Relaxed structures: amorphous Al75Si25 oxynitride with 42% N

A learned potential made each cell by melting and quenching, and DFT then relaxed it at 0 K.

A cell of the glass, with its volume free (Al33N25O34Si11), relaxed in r2SCAN+rVV10:
103
Lattice="10.4403 0 0 0 10.4403 0 0 0 10.4403" pbc="T T T"
Al 1.755 2.839 0.18
Al 0.274 0.231 0.419
O 4.698 1.239 0.424
O 3.29 3.723 0.389
Al 1.984 7.895 0.624
N 1.845 6.014 0.688
Al 9.185 7.934 0.729
N 1.774 1.203 0.918
N 0.373 8.866 0.925
Si 3.39 5.287 0.962
N 5.489 9.21 1.081
Si 9.329 2.873 1.348
N 0.449 3.654 1.333
N 9.432 6.225 1.395
Si 0.462 5.453 1.553
Si 5.139 0.356 1.671
N 9.404 1.189 1.752
Al 6.367 8.002 2.182
N 8.121 8.747 2.222
Al 7.864 0.16 2.42
O 8.369 3.698 2.412
Si 2.29 1.093 2.517
N 3.903 5.457 2.549
Al 8.198 5.57 2.545
N 6.534 6.211 2.495
N 2.475 8.014 2.472
O 3.711 0.189 2.607
Al 0.826 8.793 2.735
N 6.279 0.974 2.755
Al 1.082 3.558 3.206
N 1.091 0.117 3.337
N 0.942 5.37 3.26
Si 10.073 0.973 3.396
Si 5.394 5.336 3.389
Al 2.521 6.356 3.353
Al 3.579 9.047 3.418
N 2.56 2.515 3.463
O 5.215 8.479 3.516
O 5.934 3.838 3.722
Al 8.802 8.609 3.968
N 8.828 0.058 4.142
N 10.196 2.557 4.121
Al 5.991 2.119 4.16
Al 8.507 3.503 4.205
O 8.673 5.302 4.326
N 0.1 8.059 4.28
O 7.59 7.73 4.93
Si 3.249 2.757 5.036
Al 0.491 6.058 5.012
O 5.217 6.245 4.952
O 2.843 9.487 4.987
O 2.362 6.502 5.148
Al 5.814 7.955 5.05
O 4.491 1.592 5.157
O 3.756 4.253 5.233
N 7.488 2.285 5.28
Al 1.048 9.284 5.361
Al 8.756 0.806 5.831
Al 0.487 2.541 5.883
Al 8.146 6.269 5.938
O 0.74 4.381 5.982
Al 3.97 10.426 6.002
O 0.27 0.393 6.122
Al 3.803 5.84 6.071
N 5.369 9.301 6.181
N 2.263 2.436 6.404
O 9.831 6.53 6.403
O 7.665 4.688 6.597
O 9.396 2.396 6.797
Si 7.823 3.107 6.767
O 0.932 8.613 7.104
O 8.026 10.347 7.198
Al 6.739 9.099 7.309
O 3.873 7.193 7.36
O 7.388 7.404 7.368
Al 1.82 4.212 7.454
N 2.949 10.412 7.672
O 3.587 4.762 7.82
Al 0.26 7.131 7.804
Al 0.904 10.257 7.798
Al 2.932 1.78 7.994
O 1.456 5.879 8.166
Al 3.874 8.823 8.166
N 7.361 2.519 8.281
O 4.489 2.357 8.535
Al 8.485 0.884 8.734
O 1.754 2.951 8.84
Al 3.09 6.385 8.759
O 5.59 9.017 8.763
Al 8.01 6.897 8.922
N 10.245 0.451 9.105
O 9.674 7.366 9.184
Al 4.413 3.99 9.339
O 7.668 5.28 9.258
Si 7.473 3.746 9.49
O 2.861 8.065 9.519
Al 5.823 1.714 9.605
N 7.153 0.4 9.906
O 4.266 5.753 10.042
O 5.992 3.523 10.166
O 7.524 8.065 10.176
Si 6.437 9.345 10.154
O 8.678 3.088 10.351

A cell of the glass, with its volume free (Al32N24O34Si11), relaxed in r2SCAN+rVV10:
101
Lattice="10.4298 0 0 0 10.4298 0 0 0 10.4298" pbc="T T T"
O 3.339 9.581 0.029
N 6.813 6.407 0.138
Al 1.731 8.792 0.199
N 5.176 1.09 0.519
Al 5.125 9.65 0.471
O 0.249 3.477 0.819
N 3.971 5.997 0.82
Al 8.429 6.838 0.857
O 9.881 0.593 1.059
O 8.515 8.604 1.22
Al 5.547 6.76 1.395
O 3.858 3.6 1.602
N 5.093 8.533 2.016
O 1.785 8.877 1.961
Al 5.891 1.656 2.064
Al 8.9 10.089 2.158
Si 0.4 2.844 2.312
O 8.336 6.142 2.439
Al 3.931 5.191 2.534
N 7.268 0.436 2.576
N 1.675 1.74 2.594
O 6.849 3.088 2.685
O 5.728 5.594 2.818
Al 3.323 8.357 2.841
O 9.431 2.395 2.944
Al 3.258 2.562 2.879
Al 7.309 4.766 3.033
Al 1.415 10.388 2.977
O 0.69 4.274 3.138
Al 6.391 9.314 3.124
O 4.581 1.43 3.286
Al 7.936 1.893 3.539
O 3.193 6.641 3.464
O 10.07 10.064 3.532
O 7.642 8.359 3.849
O 3.515 4.031 3.99
N 2.889 9.771 4.037
Al 8.591 6.889 4.118
N 8.674 4.907 4.476
Si 10.347 4.312 4.572
O 5.748 9.632 4.742
Al 4.413 0.34 4.755
N 9.998 7.807 4.897
Al 2.676 6.117 5.085
O 7.535 1.803 5.207
Si 9.873 9.506 5.16
O 0.165 2.901 5.305
Al 4.568 3.927 5.398
N 0.894 5.4 5.575
Si 2.314 9.345 5.628
O 7.438 6.759 5.698
Al 7.094 8.715 5.675
N 6.331 4.133 5.791
N 4.756 2.079 5.912
Si 7.707 5.123 5.948
N 2.15 7.69 5.919
N 0.843 10.261 5.871
Si 0.588 7.089 5.978
O 3.983 5.472 6.092
N 8.524 9.821 6.109
Si 6.445 2.465 6.184
Al 0.616 1.622 6.346
N 3.645 9.953 6.489
Al 3.654 1.278 7.148
N 8.778 4.495 7.09
O 2.113 2.155 7.156
Al 0.12 4.969 7.28
O 6.24 8.878 7.272
Al 8.37 0.598 7.434
O 9.644 1.915 7.503
O 0.095 6.776 7.54
Al 4.662 6.052 7.621
N 7.094 2.067 7.797
Si 4.689 9.331 7.761
Si 8.556 3.128 8.063
O 6.371 5.858 8.075
N 4.608 0.537 8.523
N 4.447 7.748 8.516
N 0.66 4.169 8.777
O 3.664 5.197 8.789
Al 1.688 2.696 8.865
Al 6.577 7.552 8.896
O 8.447 7.744 8.954
O 8.789 0.32 9.18
Al 10.348 7.387 9.195
Al 5.771 1.837 9.321
Al 6.914 4.876 9.546
N 1.396 1.053 9.597
O 3.301 2.722 9.577
N 8.452 3.775 9.649
Al 3.35 6.707 9.69
O 5.702 3.611 9.768
O 1.723 7.233 9.784
N 0.076 9.063 9.884
O 6.52 9.142 9.909
Al 8.355 9.192 9.941
Si 10.394 0.303 9.969
Al 3.308 0.922 10.001
Si 10.016 4.366 10.075
Al 4.064 4.192 10.31
O 9.813 6.025 10.412

A cell of the glass, with its volume free (Al33N25O34Si11), relaxed in r2SCAN+rVV10:
103
Lattice="10.3895 0 0 0 10.3895 0 0 0 10.3895" pbc="T T T"
N 7.71 10.318 0.059
Al 5.678 6.273 0.229
Si 4.225 10.192 0.248
N 6.871 4.828 0.327
O 9.058 3.665 0.502
O 6.489 7.794 0.478
N 3.095 8.921 0.511
O 9.107 8.116 0.608
Al 8.631 5.397 0.691
Al 2.727 2.493 0.794
Al 6.032 3.22 0.909
O 4.224 3.461 1.031
Al 3.554 5.133 1.261
O 9.805 1.255 1.451
N 5.188 0.054 1.606
Al 7.052 0.277 1.794
N 0.644 9.159 1.765
O 4.98 5.953 1.885
Al 8.941 2.721 1.965
Si 2.285 8.691 1.987
N 7.135 2.203 2.134
Al 0.819 0.591 2.294
O 1.9 2.062 2.288
O 9.241 6.113 2.271
Al 9.416 8.081 2.416
O 2.172 7.147 2.482
O 8.208 9.505 2.648
O 2.635 4.725 2.729
Si 4.529 0.015 3.192
N 2.799 9.886 3.16
N 9.995 3.298 3.347
Al 1.564 3.483 3.485
Al 5.302 5.767 3.55
Al 9.798 5.119 3.695
O 4.83 1.45 3.846
Si 2.45 6.141 3.77
Al 6.405 2.232 3.867
O 5.62 4.077 3.884
O 5.352 9.3 4.012
O 0.365 0.411 4.089
O 6.506 6.901 4.132
O 7.658 0.81 4.442
N 9.349 7.952 4.368
Al 8.697 9.773 4.363
N 1.076 5.473 4.501
N 3.892 6.57 4.483
Si 1.89 10.005 4.644
Al 10.243 2.131 4.816
Al 5.116 7.877 4.923
Al 8.009 6.798 5.015
O 1.499 2.686 5.066
N 8.872 5.185 5.315
Si 5.328 3.859 5.547
N 1.525 8.583 5.475
O 2.711 0.493 5.651
N 6.653 2.798 5.725
O 3.829 3.408 5.706
Si 10.264 8.32 5.886
Al 7.566 1.244 6.154
Al 0.281 5.471 6.175
N 9.252 9.695 6.25
Al 2.802 2.123 6.284
N 9.222 2.204 6.313
Al 8.174 3.768 6.252
O 5.706 5.25 6.258
O 4.532 8.675 6.443
O 7.256 7.405 6.533
Al 2.826 8.23 6.76
N 10.269 7.08 7.042
Al 7.859 8.979 7.222
N 6.759 0.095 7.34
Al 4.895 10.126 7.432
O 4.171 1.355 7.457
Al 6.758 5.927 7.462
Al 10.106 1.485 7.771
N 1.523 2.066 7.837
O 7.777 4.489 7.849
O 3.088 6.795 7.794
N 0.797 4.858 7.899
O 2.717 9.283 8.23
N 3.513 3.97 8.404
Si 1.782 3.651 8.612
Si 3.936 5.592 8.6
Si 0.11 6.314 8.566
O 5.537 6.126 8.678
Al 2.033 0.493 8.828
O 8.041 8.265 8.751
Al 4.432 2.415 8.873
O 8.822 2.008 8.956
Al 6.68 0.693 9.124
N 0.267 0.012 9.297
O 5.183 9.942 9.276
Al 7.767 3.562 9.415
O 1.022 7.422 9.526
Al 2.808 7.746 9.491
N 6.166 2.411 9.551
O 9.319 5.959 9.584
N 3.305 1.186 10.053
Al 9.316 0.851 10.211
N 3.622 6.176 10.173
O 1.654 3.534 10.258
Si 7.714 8.597 10.263
Al 0.244 8.83 10.323

A cell of the glass, with its volume free (Al32N24O34Si11), relaxed in r2SCAN+rVV10:
101
Lattice="10.3784 0 0 0 10.3784 0 0 0 10.3784" pbc="T T T"
O 6.247 6.952 0.045
Al 10.229 7.378 0.097
Si 7.58 8.026 0.155
N 6.935 9.591 0.277
O 10.072 3.028 0.722
O 0.225 9.183 0.723
Al 5.751 2.18 0.763
Al 2.365 6.426 0.813
Al 0.152 4.606 1.148
O 2.112 4.664 1.186
N 3.685 2.426 1.351
Al 5.156 6.346 1.452
O 8.329 7.441 1.524
O 0.616 6.637 1.662
N 4.413 9.822 1.719
Al 6.26 9.949 1.949
Si 3.326 3.927 2.043
N 3.407 7.209 2.154
N 6.335 1.372 2.34
O 4.686 4.816 2.3
Si 0.368 9.7 2.264
Al 3.459 1.007 2.528
Si 3.275 8.878 2.58
N 1.997 10.144 2.585
O 9.631 0.343 2.714
N 10.206 4.681 2.94
O 6.281 6.566 2.975
Si 7.691 7.61 3.087
Al 8.019 0.703 3.3
Si 0.002 6.445 3.284
O 0.363 8.409 3.325
N 7.247 9.214 3.261
O 8.229 2.534 3.438
O 2.788 3.796 3.569
Si 9.495 3.379 3.792
O 0.534 2.464 3.936
N 8.853 6.78 4.024
Al 5.944 1.905 4.135
Al 3.067 6.822 4.061
N 4.084 1.282 4.235
Al 5.646 5.322 4.29
N 3.306 8.696 4.322
Al 1.24 4.227 4.434
N 1.319 6.164 4.471
Al 1.491 9.078 4.521
O 7.178 0.902 5.036
Al 3.682 2.973 4.95
N 5.46 3.514 4.986
N 4.15 5.973 5.183
N 9.549 4.076 5.379
Al 3.653 10.278 5.367
O 1.717 0.181 5.541
Al 0.928 1.762 5.494
Al 8.624 5.704 5.506
O 6.905 5.484 5.598
N 2.132 3.122 5.969
O 0.937 8.324 6.008
Al 0.774 6.615 6.258
Al 8.118 0.34 6.402
N 9.803 1.25 6.479
Al 6.192 4.198 6.652
O 8.953 9.19 6.677
Si 3.745 6.152 6.78
Al 0.262 9.811 6.825
O 4.328 0.118 6.909
Al 9.343 3.041 6.901
O 2.125 5.642 7.125
N 9.498 6.339 7.072
O 3.61 7.609 7.506
Al 1.868 3.895 7.601
O 6.71 7.696 7.638
O 5.799 2.631 7.69
Al 8.426 7.803 7.663
N 4.939 5.383 7.819
O 7.157 0.377 7.911
N 7.888 3.966 7.913
Al 5.425 0.88 7.954
N 0.173 3.61 8.212
O 1.188 9.427 8.261
Al 9.41 5.092 8.495
Al 5.422 7.27 8.642
Al 2.618 8.402 8.816
O 3.154 3.637 8.944
Si 6.821 3.156 8.963
Si 4.464 4.658 9.303
O 9.651 0.722 9.448
N 8.838 8.005 9.417
O 4.464 8.538 9.474
Al 7.928 0.294 9.57
O 1.597 1.557 9.647
Al 0.015 2.368 9.595
N 4.71 1.004 9.713
O 1.641 7.227 9.786
Al 0.893 10.27 9.793
O 7.316 1.965 9.982
Al 3.204 2.106 9.956
N 5.702 3.816 10.077
O 9.864 5.579 10.13
O 2.603 9.705 10.191
O 3.969 5.876 10.307
Si 4.235 9.874 10.37

A cell of the glass, with its volume free (Al31N23O32Si10), relaxed in r2SCAN+rVV10:
96
Lattice="10.1696 0 0 0 10.1696 0 0 0 10.1696" pbc="T T T"
Al 9.959 1.313 0.127
Si 7.029 4.776 0.243
Al 6.44 2.219 0.312
Si 7.615 7.705 0.276
Al 4.618 8.1 0.257
N 0.599 5.786 0.467
N 3.797 9.799 0.5
Al 1.05 4.005 0.568
N 1.224 8.72 0.74
N 3.597 6.632 0.827
O 5.744 3.915 0.894
O 6.213 8.005 1.145
Al 1.812 7.038 1.208
O 9.318 0.291 1.329
N 8.871 7.729 1.438
O 8.009 4.903 1.56
Si 9.972 9.022 1.649
Al 9.405 6.005 1.671
O 6.711 1.969 2.071
O 1.683 3.436 2.052
Al 4.061 0.297 2.197
Al 5.557 3.279 2.697
Al 3.811 6.286 2.686
O 4.111 4.538 2.769
O 5.626 9.862 2.763
N 4.044 2.022 2.924
Si 2.979 3.321 2.984
Al 6.353 8.139 3.016
N 2.007 6.79 3.111
O 9.825 5.196 3.203
O 0.26 9.122 3.279
Al 6.921 0.753 3.436
O 7.4 6.647 3.449
O 3.06 9.75 3.499
Al 8.056 4.989 3.637
N 4.867 7.27 3.722
Al 1.206 5.372 4.042
Al 1.896 8.514 3.994
O 8.587 1.156 4.071
N 6.646 3.822 4.176
O 2.325 3.9 4.394
N 7.371 9.048 4.423
Al 9.207 9.617 4.588
Al 4.056 0.52 4.789
N 5.891 1.256 5.069
Al 7.846 7.248 5.122
Si 4.836 7.5 5.359
O 9.459 7.965 5.361
Al 9.304 1.888 5.527
O 0.253 3.247 5.476
N 8.299 5.454 5.484
O 2.7 1.28 5.624
Si 6.668 2.671 5.608
Al 6.519 5.117 5.644
Al 6.356 9.782 5.845
O 10.145 0.388 5.868
Al 1.955 2.863 5.948
N 1.009 5.851 5.875
N 4.592 9.132 5.89
N 1.797 8.582 5.95
O 3.647 6.607 6.127
Al 9.634 4.647 6.285
N 6.198 6.84 6.252
Si 0.503 7.53 6.357
O 5.701 3.757 6.495
N 8.079 2.678 6.608
Al 1.566 0.262 6.742
O 2.99 4.088 6.843
Si 2.484 5.674 6.796
O 7.424 9.896 7.155
Al 3.354 8.402 7.348
O 1.331 2.042 7.521
Al 4.538 3.58 7.779
O 9.995 7.389 7.815
O 9.754 4.571 8.051
Al 5.872 6.723 8.166
N 2.236 6.314 8.313
N 2.48 9.747 8.295
Al 8.833 2.998 8.42
N 4.179 2.025 8.575
O 4.828 5.18 8.553
N 4.826 8.189 8.606
Si 7.635 0.057 8.705
O 8.943 1.124 8.843
Al 0.427 6.065 8.781
Al 2.413 2.237 8.905
Al 4.653 0.285 9.015
O 8.039 8.794 9.354
N 6.363 0.703 9.547
O 7.422 3.451 9.463
Al 3.358 5.504 9.532
N 7.127 6.26 9.579
O 2.467 3.896 9.67
Si 2.204 9.752 9.978
O 9.918 3.028 10.11
O 1.563 1.143 10.15
